Relaxed point defects in CuZn2InS4 (I-42m)

Each is one defect in a periodic cell, named by the atoms that it adds and removes. Nearby atoms may have rearranged, and its site needn't be the most stable one. Unless it was free, the lattice is the bulk crystal's, which may come from another functional.

P in place of one S atom (Cu6In6PS23Zn12, charge +1), loosely relaxed in r2SCAN:
48
Lattice="2.7268 -8.1805 -5.4791 2.7268 8.1805 -5.4791 8.1805 -2.7268 5.4791" pbc="T T T"
Zn 5.481 -2.646 -8.349
Zn 8.405 -0.202 -7.896
Zn 5.67 2.503 -7.696
S 4.085 -3.938 -7.075
S 6.839 -1.443 -6.856
S 3.952 1.367 -6.745
In 5.398 -5.372 -5.516
Cu 2.819 -2.826 -5.547
Cu 8.19 -2.709 -5.455
In 11.004 -0.119 -5.482
In 5.412 5.484 -5.471
In 5.399 -0.076 -5.367
Cu 8.162 2.632 -5.425
P 3.461 -6.425 -4.318
S 6.908 -4.006 -4.066
S 12.327 -3.955 -4.14
S 4.031 4.027 -4.089
S 3.958 -1.523 -4.01
S 9.492 -1.439 -4.04
S 6.857 1.412 -4.037
Zn 2.746 0.057 -2.77
Zn 8.187 -5.444 -2.749
Zn 10.908 -2.773 -2.706
Zn 5.488 -2.741 -2.727
Zn 8.184 0.006 -2.743
Zn 5.435 2.737 -2.72
Zn 10.598 3.08 -2.403
S 9.627 -4.23 -1.36
S 6.756 -1.283 -1.403
S 1.307 -1.201 -1.382
S 4.138 1.321 -1.403
S 9.61 1.311 -1.388
S 6.72 4.199 -1.438
S 6.808 -6.745 -1.321
S 4.245 -4.103 -1.261
Cu 10.833 -10.787 -0.096
In 8.204 -2.726 -0.014
Cu 5.459 0.032 -0.043
Cu 10.88 0.04 0.041
In 8.113 2.758 0.021
S 10.265 -7.356 1.188
S 6.721 -4.176 1.37
S 9.607 -1.281 1.395
S 4.102 -1.196 1.364
S 6.709 1.294 1.394
Zn 5.356 -2.727 2.619
Zn 8.189 0.038 2.697
S 6.821 -1.475 3.865

P in place of one S atom (Cu6In6PS23Zn12, charge +3), loosely relaxed in r2SCAN:
48
Lattice="2.7268 -8.1805 -5.4791 2.7268 8.1805 -5.4791 8.1805 -2.7268 5.4791" pbc="T T T"
Zn 5.506 -2.65 -8.331
Zn 8.467 -0.265 -7.862
Zn 5.506 2.61 -7.698
S 4.091 -3.934 -7.065
S 6.853 -1.448 -6.854
S 3.931 1.343 -6.746
Cu 2.84 -2.78 -5.586
In 5.408 -5.385 -5.515
In 10.941 -0.117 -5.464
Cu 8.185 -2.74 -5.444
In 5.435 -0.067 -5.355
Cu 8.158 2.646 -5.433
Cu 2.726 2.753 -5.44
In 5.434 5.48 -5.443
P 3.361 -6.378 -4.364
S 6.895 -4.02 -4.059
S 12.34 -3.959 -4.111
S 4.035 4.016 -4.078
S 3.958 -1.507 -4.022
S 9.475 -1.458 -4.031
S 6.873 1.426 -4.028
Zn 2.742 0.045 -2.766
Zn 8.186 -5.454 -2.745
Zn 10.888 -2.785 -2.714
Zn 5.472 -2.734 -2.737
Zn 8.179 0.007 -2.739
Zn 5.448 2.736 -2.71
Zn 10.613 3.066 -2.418
S 9.618 -4.225 -1.373
S 6.738 -1.276 -1.412
S 1.308 -1.198 -1.357
S 4.143 1.311 -1.401
S 9.631 1.299 -1.397
S 6.735 4.2 -1.425
S 6.802 -6.75 -1.323
S 4.224 -4.128 -1.298
Cu 10.761 -10.815 -0.103
In 8.207 -2.706 -0.02
Cu 5.456 0.039 -0.037
In 8.133 2.745 0.006
S 10.274 -7.324 1.121
S 6.749 -4.184 1.355
S 9.623 -1.273 1.402
S 4.158 -1.219 1.382
S 6.72 1.294 1.389
Zn 5.408 -2.769 2.638
Zn 8.207 0.065 2.691
S 6.844 -1.435 3.885

P in place of one S atom (Cu6In6PS23Zn12, atomic moments summing to 0.7 μB), relaxed in r2SCAN:
48
Lattice="2.7268 -8.1805 -5.4791 2.7268 8.1805 -5.4791 8.1805 -2.7268 5.4791" pbc="T T T"
Zn 5.477 -2.706 -8.194
Zn 5.425 2.691 -8.248
S 4.017 -3.991 -6.917
S 6.904 -1.444 -6.86
S 3.975 1.459 -6.848
In 5.38 -5.518 -5.482
Cu 8.177 -2.746 -5.451
In 5.454 0.012 -5.493
P 3.945 -6.943 -4.068
S 6.867 -4.031 -4.095
S 12.339 -3.989 -4.052
S 4.012 -1.43 -4.086
S 9.462 -1.426 -4.071
S 6.9 1.461 -4.09
S 4.019 4.052 -4.08
Zn 5.415 -8.167 -2.786
Zn 8.163 -5.444 -2.758
Zn 5.449 -2.733 -2.762
Zn 2.76 0.034 -2.765
Zn 5.456 2.744 -2.763
Zn 10.893 -2.69 -2.714
Zn 8.169 0.019 -2.749
S 9.596 -9.586 -1.427
S 6.735 -6.745 -1.434
S 4.144 -4.164 -1.436
S 9.61 -4.166 -1.426
S 1.311 -1.261 -1.427
S 6.736 -1.283 -1.429
S 4.183 1.316 -1.443
S 9.608 1.312 -1.412
S 6.743 4.185 -1.42
In 8.167 -8.143 0.007
Cu 10.901 -5.46 -0.007
Cu 5.459 -5.433 -0.032
In 2.75 -2.712 -0.01
In 8.183 -2.712 -0.023
Cu 5.449 0.018 -0.018
Cu 10.884 0.04 0.024
In 8.168 2.745 -0.012
Cu 10.871 5.453 -0.019
S 9.599 -6.707 1.416
S 6.74 -4.148 1.389
S 4.189 -1.282 1.398
S 9.606 -1.276 1.403
S 6.744 1.302 1.389
Zn 8.164 -5.428 2.734
Zn 5.45 -2.72 2.716
Zn 8.19 0.031 2.731

P in place of one S atom (Cu6In6PS23Zn12, charge +2, atomic moments summing to 0.8 μB), loosely relaxed in r2SCAN:
48
Lattice="2.7268 -8.1805 -5.4791 2.7268 8.1805 -5.4791 8.1805 -2.7268 5.4791" pbc="T T T"
Zn 5.499 -2.649 -8.326
Zn 8.447 -0.246 -7.876
Zn 5.597 2.533 -7.688
S 4.085 -3.933 -7.065
S 6.848 -1.44 -6.85
S 3.936 1.352 -6.74
Cu 2.82 -2.797 -5.57
In 5.408 -5.37 -5.527
In 10.958 -0.113 -5.471
In 5.43 5.47 -5.457
Cu 8.187 -2.727 -5.45
In 5.417 -0.073 -5.351
Cu 8.157 2.64 -5.432
Cu 2.713 2.76 -5.433
P 3.395 -6.367 -4.352
S 6.896 -4.017 -4.066
S 12.341 -3.954 -4.117
S 4.032 4.025 -4.077
S 3.958 -1.522 -4.012
S 9.483 -1.452 -4.036
S 6.866 1.421 -4.029
Zn 2.748 0.048 -2.768
Zn 8.182 -5.449 -2.75
Zn 10.893 -2.778 -2.707
Zn 5.489 -2.736 -2.732
Zn 8.184 0.006 -2.743
Zn 5.438 2.733 -2.712
Zn 10.614 3.063 -2.417
S 9.615 -4.225 -1.371
S 6.75 -1.277 -1.405
S 1.307 -1.199 -1.365
S 4.137 1.314 -1.398
S 9.624 1.302 -1.393
S 6.73 4.197 -1.434
S 6.8 -6.748 -1.327
S 4.236 -4.121 -1.291
Cu 10.784 -10.796 -0.097
In 8.204 -2.716 -0.02
Cu 5.46 0.038 -0.038
In 8.128 2.753 0.007
S 10.248 -7.325 1.152
S 6.742 -4.188 1.36
S 9.616 -1.283 1.4
S 4.14 -1.214 1.372
S 6.718 1.302 1.388
Zn 5.39 -2.76 2.625
Zn 8.202 0.058 2.687
S 6.835 -1.444 3.871

P in place of one S atom (Cu16In16PS63Zn32, charge -1), relaxed in r2SCAN:
128
Lattice="10.9073 10.9073 0 -10.9073 10.9073 0 0 10.9073 10.9582" pbc="T T T"
In -2.688 2.727 0.014
Cu 0.01 5.44 0.001
Cu -5.45 5.453 0.002
In -8.176 8.214 0.014
In -2.728 8.177 -0.001
In 2.729 8.167 0.01
Cu -5.465 10.914 0.001
Cu 0.004 10.907 0.006
Cu 5.462 10.908 0.006
In -2.735 13.632 0.008
In 2.732 13.635 0.001
Cu -5.457 16.353 0
Cu 0.004 16.365 0.005
In -2.738 19.073 0.019
In -8.258 13.555 0.09
S -1.293 4.192 1.425
S -4.167 6.748 1.415
S 1.287 6.744 1.423
S -6.719 9.618 1.425
S -1.293 9.625 1.41
S 4.165 9.625 1.411
P -9.697 12.118 1.418
S -4.172 12.204 1.421
S 1.29 12.207 1.417
S 6.751 12.205 1.411
S -6.735 15.085 1.4
S -1.292 15.082 1.411
S 4.165 15.08 1.412
S -4.182 17.644 1.423
S 1.29 17.665 1.41
S -1.306 20.517 1.404
Zn -2.725 5.461 2.737
Zn -5.453 8.186 2.741
Zn -0.004 8.183 2.744
Zn -2.734 10.913 2.743
Zn 2.731 10.914 2.746
Zn -8.221 10.957 2.701
Zn -10.857 13.592 2.702
Zn -0.003 13.646 2.746
Zn 5.464 13.64 2.74
Zn -5.479 13.652 2.742
Zn -8.167 16.338 2.74
Zn 2.725 16.378 2.738
Zn 0.007 19.111 2.749
Zn -2.735 16.364 2.751
Zn -5.46 19.09 2.753
Zn -2.709 21.827 2.752
S -1.437 6.897 4.079
S -4.009 9.469 4.077
S 1.439 9.477 4.072
S -1.432 12.346 4.075
S 4.026 12.349 4.074
S -6.879 12.351 4.087
S -9.462 14.931 4.083
S -4.012 14.924 4.08
S 1.441 14.933 4.071
S 6.897 14.93 4.073
S -6.892 17.802 4.083
S -1.436 17.8 4.073
S 4.021 17.803 4.077
S -4.016 20.379 4.074
S 1.457 20.351 4.094
S -1.461 23.272 4.098
In 0.003 21.813 5.449
In -5.454 10.908 5.477
In 0.006 10.909 5.493
Cu -8.173 13.635 5.487
Cu -2.72 13.632 5.486
Cu 2.731 13.634 5.482
In -10.898 16.355 5.477
In -5.453 16.358 5.483
In -0.001 16.364 5.489
In 5.456 16.357 5.483
Cu -8.179 19.089 5.487
Cu -2.722 19.087 5.486
Cu 2.735 19.073 5.5
Cu 8.183 19.084 5.488
In -5.446 21.811 5.49
Cu -2.737 24.547 5.5
S -1.442 9.475 6.893
S -4.022 12.355 6.888
S 1.442 12.357 6.891
S -6.89 14.934 6.906
S -1.439 14.93 6.896
S 4.014 14.932 6.893
S -9.471 17.805 6.891
S -4.019 17.806 6.893
S 1.436 17.801 6.9
S 6.889 17.806 6.893
S -6.894 20.386 6.895
S -1.436 20.389 6.894
S 4.017 20.382 6.9
S -4.022 23.262 6.9
S 1.433 23.257 6.889
S -1.443 25.844 6.899
Zn -5.445 13.646 8.228
Zn 5.438 13.632 8.234
Zn 0.016 13.653 8.243
Zn -8.178 16.378 8.229
Zn -2.73 16.365 8.228
Zn 2.717 16.355 8.235
Zn 8.177 16.367 8.23
Zn -5.459 19.095 8.226
Zn -0.005 19.095 8.22
Zn 5.451 19.093 8.229
Zn 10.906 19.086 8.219
Zn -8.165 21.838 8.246
Zn -2.73 21.819 8.222
Zn 2.721 21.822 8.219
Zn 8.167 21.821 8.217
Zn -0.002 24.545 8.216
S -1.301 12.192 9.522
S 4.169 17.653 9.55
S -9.623 20.517 9.528
S -4.153 15.07 9.564
S 1.309 15.078 9.551
S -6.744 17.662 9.561
S -1.284 17.654 9.552
S -4.163 20.532 9.555
S 1.294 20.525 9.56
S 6.744 20.522 9.557
S -6.737 23.128 9.55
S -1.289 23.11 9.556
S 4.169 23.107 9.551
S -4.163 25.984 9.552
S 1.292 25.983 9.553
S -1.293 28.56 9.554
Cu 0.004 10.91 10.951

Mg in place of one In atom (Cu6In5MgS24Zn12, charge -1), relaxed in r2SCAN:
48
Lattice="2.7268 -8.1805 -5.4791 2.7268 8.1805 -5.4791 8.1805 -2.7268 5.4791" pbc="T T T"
Cu 5.453 -0.005 -10.949
Zn 5.49 -2.708 -8.191
Zn 8.151 -0.04 -8.192
Zn 5.425 2.693 -8.187
S 4.014 -4.019 -6.891
S 6.866 -1.42 -6.87
S 4.039 1.407 -6.869
In 5.454 -5.452 -5.482
Cu 2.747 -2.711 -5.465
Cu 8.161 -2.717 -5.49
Mg 5.459 0 -5.484
In 10.898 0 -5.472
Cu 2.746 2.7 -5.484
Cu 8.164 2.699 -5.467
In 5.456 5.433 -5.482
S 4.023 -6.89 -4.071
S 6.891 -4.013 -4.071
S 12.342 -4.023 -4.065
S 4.047 -1.41 -4.091
S 9.471 -1.445 -4.068
S 6.873 1.404 -4.085
S 4.015 4.006 -4.065
Zn 5.421 -2.699 -2.768
Zn 2.762 -0.035 -2.764
Zn 8.158 0.019 -2.766
Zn 5.486 2.689 -2.77
Zn 8.181 -5.449 -2.746
Zn 10.931 -2.698 -2.709
S 9.617 -9.618 -1.41
S 6.745 -6.749 -1.423
S 4.17 -4.171 -1.418
S 9.619 -4.174 -1.411
S 1.294 -1.293 -1.408
S 6.746 -1.3 -1.408
S 4.162 1.288 -1.406
S 9.625 1.277 -1.413
S 6.739 4.159 -1.413
In 8.186 -2.73 -0.003
Cu 5.455 -0.005 0
In 8.191 2.728 -0.014
S 9.626 -6.747 1.407
S 6.741 -4.168 1.405
S 4.163 -1.292 1.405
S 9.62 -1.297 1.418
S 6.748 1.291 1.403
Zn 8.186 -5.457 2.736
Zn 5.451 -2.729 2.736
Zn 8.187 0.002 2.736

Mg in place of one In atom (Cu6In5MgS24Zn12, charge +1), relaxed in r2SCAN:
48
Lattice="2.7268 -8.1805 -5.4791 2.7268 8.1805 -5.4791 8.1805 -2.7268 5.4791" pbc="T T T"
Zn 5.49 -2.736 -8.312
S 6.934 -1.509 -7.007
S 3.942 1.494 -7.006
S 4.068 -4.011 -6.921
Mg 5.407 -0.042 -6.014
Cu 8.176 -2.764 -5.547
In 5.461 5.447 -5.46
In 5.389 -5.346 -5.335
S 9.424 -1.436 -4.156
S 3.974 -6.896 -4.074
S 12.346 -4.035 -4.136
S 4.002 3.953 -4.143
S 6.924 -3.941 -4.03
S 4.687 -0.759 -3.763
S 6.208 0.755 -3.803
Zn 10.922 -2.677 -2.862
Zn 5.438 -8.211 -2.799
Zn 2.689 -5.453 -2.786
Zn 8.192 -5.432 -2.74
Zn 8.186 -0.173 -2.652
Zn 10.901 2.687 -2.719
Zn 8.139 5.441 -2.717
Zn 5.642 -2.662 -2.588
Zn 5.265 2.705 -2.642
Zn 2.761 0.154 -2.546
S 6.731 -6.759 -1.46
S 4.142 -4.089 -1.51
S 9.637 -4.09 -1.453
S 9.564 1.256 -1.457
S 6.709 4.083 -1.464
S 9.601 -9.638 -1.415
S 1.324 -1.309 -1.445
S 6.842 -1.32 -1.166
S 4.126 1.362 -1.156
Cu 10.615 -5.732 -0.347
Cu 5.752 -5.103 -0.35
In 8.177 -8.165 -0.02
Cu 10.854 -0.034 -0.04
In 8.159 2.696 -0.024
In 8.275 -2.812 0.149
Cu 5.487 0.02 0.096
S 9.629 -6.692 1.376
S 4.184 -1.309 1.404
S 6.705 -4.223 1.454
S 9.68 -1.293 1.469
S 6.773 1.303 1.465
Zn 8.191 -0.025 2.764
Cu 8.197 -2.747 5.441

Na in place of one In atom (Cu6In5NaS24Zn12, charge -2), relaxed in r2SCAN:
48
Lattice="2.7268 -8.1805 -5.4791 2.7268 8.1805 -5.4791 8.1805 -2.7268 5.4791" pbc="T T T"
Zn 5.52 -2.711 -8.223
Zn 8.153 -0.063 -8.231
Zn 5.394 2.705 -8.207
S 6.937 -1.485 -6.972
S 3.964 1.474 -6.968
S 4.023 -4.01 -6.907
In 5.45 -5.438 -5.479
Cu 2.737 -2.708 -5.491
Cu 8.128 -2.724 -5.5
Cu 13.612 -2.724 -5.461
Na 5.455 -0.001 -5.457
In 10.86 -0.009 -5.458
Cu 2.759 2.68 -5.48
Cu 8.194 2.698 -5.46
In 5.461 5.408 -5.473
S 4.017 -6.879 -4.086
S 6.881 -4.01 -4.058
S 12.33 -4.028 -4.064
S 9.416 -1.446 -4.092
S 4.024 3.969 -4.075
S 3.949 -1.504 -3.994
S 6.969 1.491 -3.985
Zn 5.52 2.703 -2.754
Zn 8.177 -5.448 -2.741
Zn 5.387 -2.709 -2.737
Zn 10.917 -2.661 -2.749
Zn 2.758 -0.068 -2.726
Zn 8.177 0.049 -2.745
Zn 10.915 2.711 -2.736
Zn 8.179 5.445 -2.741
S 9.604 -9.602 -1.404
S 6.742 -6.76 -1.441
S 4.165 -4.209 -1.396
S 9.622 -4.154 -1.434
S 1.271 -1.309 -1.366
S 6.771 -1.31 -1.409
S 4.16 1.309 -1.4
S 9.648 1.288 -1.373
S 6.757 4.179 -1.381
In 8.216 -2.718 0.004
Cu 5.475 0.004 -0.029
In 8.199 2.732 -0.019
S 9.599 -6.736 1.367
S 6.769 -4.153 1.408
S 4.199 -1.302 1.369
S 9.636 -1.299 1.443
S 6.748 1.294 1.398
Zn 8.187 0.003 2.739

Na in place of one In atom (Cu6In5NaS24Zn12), relaxed in r2SCAN:
48
Lattice="2.7268 -8.1805 -5.4791 2.7268 8.1805 -5.4791 8.1805 -2.7268 5.4791" pbc="T T T"
Zn 5.546 -2.746 -8.332
Zn 8.154 -0.067 -8.265
Zn 5.392 2.733 -8.266
S 7.04 -1.622 -7.084
S 3.817 1.642 -7.106
S 4.089 -4.004 -6.931
Na 5.281 -0.132 -6.134
Cu 8.186 -2.803 -5.552
In 5.466 5.423 -5.426
In 5.381 -5.322 -5.303
S 9.377 -1.42 -4.191
S 4.006 3.896 -4.164
S 3.973 -6.896 -4.063
S 12.342 -4.032 -4.112
S 6.919 -3.917 -4.007
S 6.181 0.725 -3.772
S 4.671 -0.782 -3.687
Zn 10.916 -2.607 -2.885
Zn 8.191 -5.411 -2.739
Zn 8.139 -0.148 -2.67
Zn 5.294 2.653 -2.656
Zn 10.909 2.68 -2.717
Zn 8.138 5.443 -2.72
Zn 5.625 -2.631 -2.552
Zn 2.799 0.121 -2.506
S 6.746 -6.76 -1.474
S 4.142 -4.092 -1.503
S 9.647 -4.058 -1.48
S 9.534 1.278 -1.464
S 6.734 4.054 -1.476
S 9.596 -9.631 -1.401
S 1.329 -1.325 -1.416
S 6.879 -1.327 -1.13
S 4.123 1.387 -1.113
Cu 10.633 -5.697 -0.392
Cu 5.766 -5.105 -0.357
In 8.172 -8.153 0.004
Cu 0.013 -0.021 -0.024
Cu 10.802 -0.036 -0.027
In 8.171 2.71 -0.012
Cu 5.513 0.033 0.099
In 8.313 -2.818 0.172
S 9.649 -6.645 1.337
S 4.21 -1.309 1.384
S 6.714 -4.224 1.452
S 9.694 -1.307 1.514
S 6.784 1.313 1.48
Zn 8.199 -0.024 2.783

Na in place of one In atom (Cu6In5NaS24Zn12, charge -1, atomic moments summing to 0.8 μB), relaxed in r2SCAN:
48
Lattice="2.7268 -8.1805 -5.4791 2.7268 8.1805 -5.4791 8.1805 -2.7268 5.4791" pbc="T T T"
Zn 5.498 -2.724 -8.225
Zn 8.174 -0.051 -8.242
Zn 5.414 2.714 -8.222
S 6.947 -1.496 -6.99
S 3.959 1.491 -6.983
S 4.014 -4.016 -6.904
In 5.447 -5.447 -5.479
Cu 2.745 -2.698 -5.477
Cu 8.13 -2.71 -5.522
Cu 13.615 -2.727 -5.463
Na 5.462 0.006 -5.456
In 10.873 0 -5.474
Cu 2.761 2.674 -5.503
Cu 8.196 2.689 -5.453
In 5.463 5.409 -5.478
S 4.015 -6.89 -4.079
S 6.878 -4.01 -4.057
S 12.335 -4.019 -4.059
S 9.422 -1.436 -4.093
S 4.022 3.967 -4.074
S 3.949 -1.497 -3.992
S 6.965 1.507 -3.975
Zn 8.185 -5.445 -2.746
Zn 5.386 -2.709 -2.732
Zn 10.905 -2.67 -2.749
Zn 2.756 -0.061 -2.722
Zn 8.168 0.049 -2.736
Zn 5.498 2.694 -2.737
S 9.606 -9.613 -1.405
S 6.745 -6.748 -1.441
S 4.168 -4.218 -1.391
S 9.62 -4.151 -1.428
S 1.272 -1.307 -1.365
S 6.766 -1.306 -1.413
S 4.159 1.297 -1.395
S 9.647 1.286 -1.37
S 6.749 4.181 -1.383
In 8.202 -2.722 0.002
Cu 5.475 -0.003 -0.026
In 8.194 2.732 0.007
S 9.61 -6.736 1.369
S 6.773 -4.165 1.417
S 4.198 -1.306 1.371
S 9.626 -1.3 1.437
S 6.742 1.286 1.401
Zn 8.207 -5.467 2.747
Zn 5.457 -2.731 2.732
Zn 8.179 -0.001 2.741

Mn in place of one In atom (Cu6In5MnS24Zn12, charge +4, atomic moments summing to 2 μB), loosely relaxed in r2SCAN:
48
Lattice="2.7268 -8.1805 -5.4791 2.7268 8.1805 -5.4791 8.1805 -2.7268 5.4791" pbc="T T T"
Zn 5.444 -2.729 -8.181
Zn 8.164 -0.012 -8.152
S 4.018 -4.035 -6.863
S 6.814 -1.393 -6.796
S 4.101 1.388 -6.825
Cu 2.77 -2.704 -5.464
Cu 8.152 -2.698 -5.497
Mn 5.447 -0.004 -5.484
Cu 2.766 2.692 -5.538
Cu 8.143 2.675 -5.468
In 5.437 5.474 -5.456
In 5.475 -5.482 -5.446
In 10.94 -0.009 -5.438
S 4.081 -1.377 -4.157
S 6.814 1.373 -4.161
S 4.031 -6.929 -4.051
S 6.903 -4.002 -4.051
S 9.486 -1.462 -4.058
S 3.988 4.011 -4.071
S 12.345 -4.016 -4.048
Zn 5.437 -2.705 -2.762
Zn 2.743 0.017 -2.798
Zn 8.189 0.006 -2.788
Zn 5.454 2.718 -2.779
Zn 2.762 -5.473 -2.723
Zn 8.19 -5.459 -2.738
Zn 10.918 -2.735 -2.698
Zn 8.146 5.432 -2.734
S 9.617 -9.653 -1.419
S 6.758 -6.745 -1.39
S 4.175 -4.151 -1.403
S 9.62 -4.176 -1.391
S 1.295 -1.254 -1.45
S 6.733 -1.25 -1.445
S 4.177 1.258 -1.44
S 9.637 1.266 -1.442
S 6.692 4.161 -1.416
In 8.155 -2.723 0.005
Cu 5.452 -0.012 -0.026
In 8.187 2.72 0.002
S 9.678 -6.725 1.429
S 6.7 -4.196 1.392
S 4.147 -1.264 1.437
S 9.625 -1.27 1.385
S 6.746 1.261 1.413
Zn 8.185 -5.448 2.726
Zn 8.198 -0.012 2.748
Cu 8.182 -2.744 5.455

Mn in place of one In atom (Cu6In5MnS24Zn12, charge +2, atomic moments summing to 3.7 μB), loosely relaxed in r2SCAN:
48
Lattice="2.7268 -8.1805 -5.4791 2.7268 8.1805 -5.4791 8.1805 -2.7268 5.4791" pbc="T T T"
Zn 5.45 -2.712 -8.219
Zn 8.163 0.009 -8.179
Zn 5.47 2.709 -8.206
S 4.025 -4.016 -6.878
S 6.817 -1.373 -6.834
S 4.091 1.364 -6.849
In 5.469 -5.452 -5.467
Cu 8.147 -2.677 -5.516
Mn 5.455 0 -5.489
Cu 2.766 2.674 -5.526
In 5.446 5.46 -5.475
Cu 2.786 -2.678 -5.447
Cu 8.115 2.665 -5.442
S 4.025 -6.898 -4.072
S 6.908 -4.005 -4.066
S 12.343 -4.023 -4.095
S 4.108 -1.367 -4.115
S 9.501 -1.431 -4.078
S 6.806 1.348 -4.109
S 4.002 4.016 -4.078
Zn 2.745 0.001 -2.763
Zn 8.179 -0.016 -2.757
Zn 5.439 2.713 -2.756
Zn 8.189 -5.45 -2.741
Zn 5.458 -2.72 -2.739
Zn 10.925 -2.736 -2.74
Zn 8.152 5.445 -2.729
S 9.625 -9.639 -1.43
S 6.752 -6.733 -1.393
S 4.164 -4.161 -1.407
S 9.623 -4.171 -1.398
S 1.294 -1.289 -1.447
S 6.74 -1.287 -1.4
S 4.167 1.268 -1.406
S 9.631 1.26 -1.429
S 6.707 4.155 -1.41
In 8.216 -8.166 0.003
In 8.154 -2.76 0.014
Cu 0.022 -0.002 -0.026
Cu 5.449 -0.01 0.006
In 8.178 2.708 -0.008
S 9.669 -6.721 1.417
S 6.69 -4.206 1.419
S 4.141 -1.275 1.434
S 9.613 -1.303 1.395
S 6.747 1.276 1.419
Zn 8.182 -5.461 2.732
Zn 8.201 -0.004 2.742

Mn in place of one In atom (Cu6In5MnS24Zn12, atomic moments summing to 3.7 μB), relaxed in r2SCAN:
48
Lattice="2.7268 -8.1805 -5.4791 2.7268 8.1805 -5.4791 8.1805 -2.7268 5.4791" pbc="T T T"
Zn 5.47 -2.698 -8.196
Zn 8.171 -0.006 -8.198
Zn 5.451 2.69 -8.195
S 4.022 -4.016 -6.89
S 6.852 -1.375 -6.855
S 4.056 1.371 -6.862
In 5.459 -5.458 -5.479
Cu 8.149 -2.691 -5.515
Mn 5.456 0.003 -5.487
Cu 2.758 2.677 -5.51
In 5.451 5.447 -5.483
Cu 2.731 8.176 -5.477
Cu 2.773 -2.697 -5.444
Cu 8.149 2.682 -5.448
S 4.025 -6.898 -4.072
S 6.887 -4.005 -4.07
S 12.345 -4.023 -4.08
S 4.059 -1.371 -4.104
S 9.49 -1.44 -4.074
S 6.863 1.367 -4.1
S 4.012 4.011 -4.062
Zn 5.423 -2.696 -2.758
Zn 2.741 -0.023 -2.752
Zn 8.17 -0.006 -2.753
Zn 5.47 2.682 -2.771
Zn 8.185 -5.445 -2.748
Zn 10.922 -2.726 -2.73
S 9.621 -9.625 -1.415
S 6.756 -6.737 -1.408
S 4.162 -4.167 -1.412
S 9.62 -4.175 -1.408
S 1.289 -1.297 -1.414
S 6.742 -1.299 -1.405
S 4.161 1.281 -1.41
S 9.628 1.268 -1.412
S 6.723 4.162 -1.419
In 8.2 -8.173 -0.002
In 8.171 -2.744 -0.004
Cu 5.45 -0.01 0.006
In 8.18 2.721 -0.003
S 9.644 -6.745 1.418
S 6.729 -4.185 1.414
S 4.154 -1.29 1.417
S 9.607 -1.296 1.412
S 6.741 1.288 1.406
Zn 8.192 -5.459 2.738
Zn 5.451 -2.723 2.735
Zn 8.184 0.006 2.742

Mn in place of one In atom (Cu6In5MnS24Zn12, charge -2, atomic moments summing to 3.9 μB), loosely relaxed in r2SCAN:
48
Lattice="2.7268 -8.1805 -5.4791 2.7268 8.1805 -5.4791 8.1805 -2.7268 5.4791" pbc="T T T"
Cu 5.45 -0.015 -10.945
Zn 5.484 -2.707 -8.172
Zn 8.159 -0.014 -8.188
Zn 5.444 2.695 -8.19
S 4.001 -4.02 -6.882
S 6.869 -1.403 -6.86
S 4.057 1.406 -6.86
In 5.451 -5.46 -5.473
Cu 8.186 -2.707 -5.514
Mn 5.464 0.002 -5.483
Cu 2.753 2.718 -5.51
Cu 8.148 2.689 -5.45
In 5.445 5.431 -5.506
Cu 2.749 -2.718 -5.431
S 4.011 -6.907 -4.076
S 6.913 -4.001 -4.091
S 12.348 -4.019 -4.056
S 4.061 -1.398 -4.097
S 6.86 1.395 -4.083
S 9.457 -1.469 -4.031
S 3.983 3.991 -4.026
Zn 5.43 -2.712 -2.775
Zn 2.748 -0.028 -2.78
Zn 8.151 0.008 -2.762
Zn 5.469 2.687 -2.769
Zn 8.178 -5.444 -2.747
Zn 10.931 -2.701 -2.693
S 9.659 -9.652 -1.44
S 6.718 -6.701 -1.441
S 4.211 -4.199 -1.448
S 9.624 -4.188 -1.398
S 1.263 -1.253 -1.448
S 6.728 -1.297 -1.4
S 4.159 1.271 -1.406
S 9.618 1.287 -1.424
S 6.749 4.152 -1.426
In 8.173 -8.186 -0.018
In 8.175 -2.739 -0.002
Cu 5.446 -0.008 0.016
In 8.195 2.731 -0.003
S 9.638 -6.739 1.441
S 6.724 -4.183 1.403
S 4.169 -1.275 1.438
S 9.629 -1.28 1.387
S 6.749 1.288 1.407
Zn 8.19 -5.448 2.733
Zn 5.459 -2.721 2.732
Zn 8.195 -0.01 2.733

Mn in place of one In atom (Cu6In5MnS24Zn12, charge -1, atomic moments summing to 4.6 μB), loosely relaxed in r2SCAN:
48
Lattice="2.7268 -8.1805 -5.4791 2.7268 8.1805 -5.4791 8.1805 -2.7268 5.4791" pbc="T T T"
Zn 5.485 -2.702 -8.184
Zn 8.157 -0.025 -8.19
Zn 5.434 2.693 -8.19
S 4.013 -4.021 -6.891
S 6.87 -1.411 -6.867
S 4.048 1.407 -6.865
In 5.458 -5.453 -5.482
Cu 2.756 -2.707 -5.453
Cu 8.165 -2.714 -5.498
Mn 5.458 -0.005 -5.488
In 10.904 0 -5.471
Cu 2.745 2.697 -5.49
Cu 8.158 2.694 -5.459
In 5.453 5.435 -5.481
Cu 2.728 8.173 -5.472
S 4.025 -6.891 -4.075
S 6.893 -4.016 -4.068
S 12.341 -4.024 -4.068
S 4.053 -1.403 -4.093
S 9.474 -1.444 -4.065
S 6.861 1.398 -4.091
S 4.009 4.014 -4.064
Zn 5.421 -2.703 -2.767
Zn 2.756 -0.038 -2.765
Zn 8.151 0.018 -2.767
Zn 5.476 2.689 -2.773
Zn 8.184 -5.45 -2.744
Zn 10.934 -2.698 -2.705
S 9.617 -9.621 -1.412
S 6.751 -6.744 -1.414
S 4.168 -4.169 -1.416
S 9.619 -4.174 -1.41
S 1.291 -1.299 -1.411
S 6.742 -1.3 -1.407
S 4.159 1.284 -1.41
S 9.621 1.278 -1.416
S 6.739 4.156 -1.418
In 8.183 -2.73 -0.005
Cu 5.453 -0.006 0.002
In 8.191 2.728 -0.015
S 9.63 -6.744 1.409
S 6.74 -4.17 1.404
S 4.16 -1.292 1.409
S 9.617 -1.298 1.416
S 6.75 1.291 1.403
Zn 8.185 -5.46 2.736
Zn 5.452 -2.73 2.735
Zn 8.187 0 2.736
